Relaxed surfaces of Ca6NbO8 (Fm-3m)

Miller indices refer to the conventional cell with roughly a = 9.6 Å. A slab's termination, or an adsorbate's site, needn't be the most stable one. Unless it was free, the lattice is the bulk crystal's, which may come from another functional.

A (100) slab (24 Ca, 4 Nb and 32 O atoms), relaxed in r2SCAN with the first 30 atoms held:
60
Lattice="6.7339 0 0 0 6.7339 0 0 0 31.8773" pbc="T T F"
O 0 0 12.228
O 3.367 0 12.571
Ca 1.683 1.683 12.571
Ca 5.05 1.683 12.571
O 0 3.367 12.571
Ca 1.683 5.05 12.571
Ca 5.05 5.05 12.571
O 3.367 3.367 12.914
Ca 3.367 0 14.931
O 1.866 1.866 14.931
O 4.868 1.866 14.931
Ca 0 3.367 14.931
Nb 3.367 3.367 14.931
O 1.866 4.868 14.931
O 4.868 4.868 14.931
O 3.367 3.367 16.947
O 3.367 0 17.29
Ca 1.683 1.683 17.29
Ca 5.05 1.683 17.29
O 0 3.367 17.29
Ca 1.683 5.05 17.29
Ca 5.05 5.05 17.29
O 0 0 17.633
Nb 0 0 19.649
Ca 3.367 0 19.649
O 1.501 1.501 19.649
O 5.232 1.501 19.649
Ca 0 3.367 19.649
O 1.501 5.232 19.649
O 5.232 5.232 19.649
O 3.367 3.367 7.7
O 3.367 0 7.932
Ca 1.746 1.746 7.879
Ca 4.988 1.746 7.879
O 0 3.367 7.932
Ca 1.746 4.988 7.879
Ca 4.988 4.988 7.879
O 0 0 8.181
Nb 0 0 10.177
Ca 3.367 0 10.208
O 1.476 1.476 10.218
O 5.258 1.476 10.218
Ca 0 3.367 10.208
O 1.476 5.258 10.218
O 5.258 5.258 10.218
O 0 0 21.659
Ca 1.7 1.7 21.991
Ca 5.034 1.7 21.991
Ca 1.7 5.034 21.991
Ca 5.034 5.034 21.991
O 3.367 0 22.079
O 0 3.367 22.079
O 3.367 3.367 22.211
O 1.966 1.966 24.293
O 4.768 1.966 24.293
Nb 3.367 3.367 24.342
O 1.966 4.768 24.293
O 4.768 4.768 24.293
Ca 3.367 0 24.482
Ca 0 3.367 24.482

A (111) slab (24 Ca, 4 Nb and 32 O atoms), relaxed in r2SCAN:
60
Lattice="6.7339 0 0 0 11.593 0 0 0 25.9829" pbc="T T F"
Ca 3.217 3.728 7.562
Ca 5.127 0.774 7.652
Ca 1.581 6.651 7.666
O 3.198 5.621 8.898
O 6.595 0.03 9.045
O 4.783 2.679 9.028
O 1.49 8.363 9.121
O 3.509 0.21 9.153
O 1.989 2.786 9.216
O 0.105 5.983 9.203
O 5.27 8.496 9.303
Ca 1.659 10.564 9.885
Ca 5.075 4.805 10.107
Nb 3.364 1.841 10.243
Ca 0.052 1.897 10.196
Nb 6.695 7.692 10.209
Ca 3.389 7.616 10.254
Ca 5.114 10.549 10.341
Ca 1.722 4.797 10.422
O 1.937 1.028 11.375
O 5.293 6.777 11.435
O 0.054 9.311 11.434
O 4.802 1.086 11.477
O 3.425 3.514 11.458
O 1.444 6.838 11.538
O 6.714 3.798 11.638
O 3.355 9.574 11.609
Ca 1.673 8.656 12.946
Ca 1.682 2.802 13.02
Ca 5.049 2.854 12.961
Ca 6.684 5.761 13.018
Ca 5.04 8.592 13.037
Ca 3.317 11.487 12.964
O 3.348 1.858 14.344
O 6.722 7.674 14.374
O 4.811 10.41 14.445
O 0.059 2.141 14.524
O 1.435 4.569 14.505
O 3.421 7.938 14.549
O 1.926 10.471 14.548
O 5.304 4.628 14.607
Ca 5.09 0.858 15.56
Ca 1.747 6.699 15.641
Nb 6.731 3.814 15.739
Ca 0.022 9.632 15.728
Ca 3.419 3.758 15.786
Nb 3.328 9.557 15.773
Ca 1.708 0.85 15.875
Ca 5.026 6.684 16.097
O 1.904 8.753 16.679
O 5.356 2.869 16.765
O 0.142 5.446 16.829
O 3.473 11.265 16.78
O 3.228 5.625 16.937
O 4.857 8.885 16.862
O 1.416 2.977 16.954
O 6.566 0.035 17.084
Ca 1.76 4.881 18.33
Ca 4.949 10.597 18.316
Ca 6.585 1.927 18.419

A (110) slab (24 Ca, 4 Nb and 32 O atoms), relaxed in r2SCAN:
60
Lattice="6.7339 0 0 0 9.4368 0 0 0 28.4878" pbc="T T F"
Ca 5.322 2.455 7.663
Ca 1.412 6.982 7.663
O 5.316 0.246 7.854
O 1.418 9.191 7.854
Ca 3.367 0 9.014
Nb 0 0 9.085
Ca 3.367 4.718 9.173
O 3.591 2.436 9.255
O 3.143 7.001 9.255
O 6.701 1.99 9.357
O 0.033 7.447 9.357
O 1.481 0.063 10.681
Ca 1.722 2.346 10.7
Ca 5.012 7.09 10.7
O 5.253 9.374 10.681
Ca 5.048 2.259 10.931
Ca 1.686 7.178 10.931
O 1.948 4.712 11.163
O 4.786 4.725 11.163
Ca 0 0 12.494
Ca 0 4.718 12.526
O 0.015 2.375 12.598
O 3.384 2.711 12.601
Nb 3.367 4.718 12.556
O 3.35 6.726 12.601
O 6.719 7.062 12.598
O 1.924 4.704 14.009
O 4.81 4.733 14.009
Ca 1.708 2.334 14.197
Ca 5.026 7.103 14.197
Ca 5.075 2.385 14.29
Ca 1.659 7.052 14.29
O 5.291 0.015 14.479
O 1.443 9.422 14.479
Nb 0 0 15.932
O 0.017 2.007 15.887
O 3.382 2.343 15.889
O 3.352 7.093 15.889
O 6.717 7.429 15.887
Ca 3.367 0 15.962
Ca 3.367 4.718 15.994
O 5.315 0.007 17.324
O 1.419 9.43 17.324
Ca 1.681 2.459 17.556
Ca 5.053 6.977 17.556
Ca 5.089 2.372 17.788
O 4.848 4.655 17.807
O 1.886 4.781 17.807
Ca 1.645 7.065 17.788
O 3.334 2.728 19.131
O 3.4 6.708 19.131
O 0.224 2.283 19.232
O 6.51 7.154 19.232
Ca 0 0 19.315
Nb 3.367 4.718 19.403
Ca 0 4.718 19.474
O 1.949 4.472 20.634
O 4.785 4.964 20.634
Ca 1.954 2.264 20.824
Ca 4.779 7.173 20.824

A (311) slab (48 Ca, 8 Nb and 64 O atoms, net moment 2.5 μB), relaxed in r2SCAN with the first 38 atoms held:
120
Lattice="11.593 0 0 -3.7701 12.8658 0 0 0 26.4958" pbc="T T F"
O 6.809 2.123 11.581
O 4.924 8.556 11.581
O 5.761 5.308 11.813
O 3.876 11.741 11.813
O 1.013 2.313 11.891
O 0.244 5.138 11.918
O -0.872 8.746 11.891
O -1.641 11.571 11.918
Ca 2.828 0.924 12.531
Ca 8.624 0.924 12.531
Nb 1.885 4.141 12.531
Ca 7.682 4.141 12.531
Ca 0.943 7.357 12.531
Ca 6.739 7.357 12.531
Nb 0 10.573 12.531
Ca 5.797 10.573 12.531
O 3.526 3.143 13.144
O 1.641 9.576 13.144
O 9.602 2.973 13.248
O 2.757 5.968 13.17
O 7.717 9.406 13.248
O 0.872 12.401 13.17
O 8.554 6.158 13.481
O 6.669 12.591 13.481
Ca -0.071 1.805 13.965
Ca -1.013 5.022 13.965
Ca 4.783 5.022 13.965
Ca -1.956 8.238 13.965
Ca -2.898 11.455 13.965
Ca 2.898 11.455 13.965
O 1.013 3.885 14.45
O -0.872 10.318 14.45
O 1.85 0.638 14.682
O -0.035 7.07 14.682
O 7.925 0.468 14.787
O 6.809 4.076 14.76
O 6.04 6.901 14.787
O 4.924 10.508 14.76
O 7.957 5.968 7.782
O 8.695 2.629 8.005
O 6.778 9.167 8.006
Ca 5.054 1.535 8.211
Ca 9.641 4.79 8.214
Ca 8.738 7.868 8.21
Ca 3.125 8.069 8.223
Ca 10.671 1.523 8.305
Ca 7.83 11.174 8.308
O 0.939 0.33 8.904
O -0.863 6.787 8.878
O 6.017 3.285 9.122
O -0.053 3.505 9.079
O 4.894 7.151 9.127
O -1.963 10.007 9.082
O 6.818 0.644 9.163
O 4.122 9.802 9.16
Ca 6.625 5.566 9.349
Nb 7.749 2.401 9.587
Ca 0.851 5.581 9.601
Ca -0.11 8.743 9.646
Nb 5.859 8.835 9.586
Ca -1.016 12.02 9.621
Ca 4.74 11.996 9.561
Ca 1.81 2.313 9.665
O 3.839 1.216 10.286
O 9.322 1.326 10.325
O 8.494 4.087 10.341
O 1.953 7.662 10.28
O 7.404 7.834 10.345
O 6.596 10.602 10.32
O 2.739 4.383 10.688
O 0.85 10.827 10.69
Ca 5.727 0.069 11.129
Ca 10.562 3.24 11.096
Ca 4.821 3.262 11.091
Ca 3.859 6.498 11.107
Ca 2.916 9.676 11.111
Ca 8.676 9.665 11.096
Ca 2.804 2.713 15.379
Ca 8.617 2.66 15.373
Ca 1.876 5.868 15.367
Nb 7.702 5.886 15.387
Ca 0.903 9.124 15.387
Ca 6.707 9.105 15.365
Ca 0.005 12.293 15.357
Nb 5.809 12.328 15.385
O 9.292 4.869 15.95
O 8.485 7.6 15.963
O 7.42 11.33 16.023
O 10.427 1.25 16.053
O 3.807 4.718 16.118
O 1.91 11.152 16.114
O 4.709 1.492 16.326
O 2.827 7.927 16.321
Ca 6.711 0.311 16.946
Ca 0.937 0.381 16.936
Ca 5.776 3.565 16.922
Ca 4.842 6.773 16.927
Ca 3.871 10.024 16.894
Ca -0.971 6.779 17.073
O 6.849 5.622 17.204
O 4.954 12.065 17.336
O 7.734 2.376 17.426
O 5.845 8.854 17.425
O 2.176 2.178 17.516
O 1.102 5.971 17.538
O 0.309 8.615 17.532
O -0.82 12.41 17.509
Nb 3.912 1.258 18.044
Nb 2.047 7.697 18.048
Ca 9.503 1.217 18.216
Ca 2.633 4.383 18.315
Ca 8.66 4.435 18.319
Ca 7.712 7.623 18.326
Ca 0.729 10.798 18.319
Ca 6.664 10.789 18.263
O 5.245 0.106 18.721
O 4.427 2.952 18.71
O 9.315 6.363 18.743
O 3.405 6.554 18.713
O 2.548 9.394 18.712
